Relaxed surfaces of LaSrAlO4 (Cmcm)

Miller indices refer to the conventional cell with roughly a = 5.3 Å, b = 12.6 Å, c = 5.3 Å. A slab's termination, or an adsorbate's site, needn't be the most stable one. Unless it was free, the lattice is the bulk crystal's, which may come from another functional.

A (010) slab (4 Al, 4 La, 16 O and 4 Sr atoms), relaxed in r2SCAN:
28
Lattice="5.3113 0 0 0 5.3146 0 0 0 26.1238" pbc="T T F"
O 2.656 1.329 7.907
O 0 3.986 7.942
Sr 2.656 3.986 8.064
La 0 1.329 8.212
Al 2.656 1.329 9.842
O 1.331 0.014 9.911
O 3.98 0.014 9.911
O 1.331 2.643 9.911
O 3.98 2.643 9.911
Al 0 3.986 9.909
La 2.656 3.986 11.665
Sr 0 1.329 11.751
O 0 3.986 11.881
O 2.656 1.329 12.038
O 2.656 3.986 14.086
O 0 1.329 14.243
Sr 0 3.986 14.373
La 2.656 1.329 14.459
Al 0 1.329 16.215
O 1.331 2.672 16.213
O 3.98 2.672 16.213
O 1.331 5.3 16.213
O 3.98 5.3 16.213
Al 2.656 3.986 16.282
La 0 3.986 17.912
Sr 2.656 1.329 18.06
O 0 1.329 18.182
O 2.656 3.986 18.217
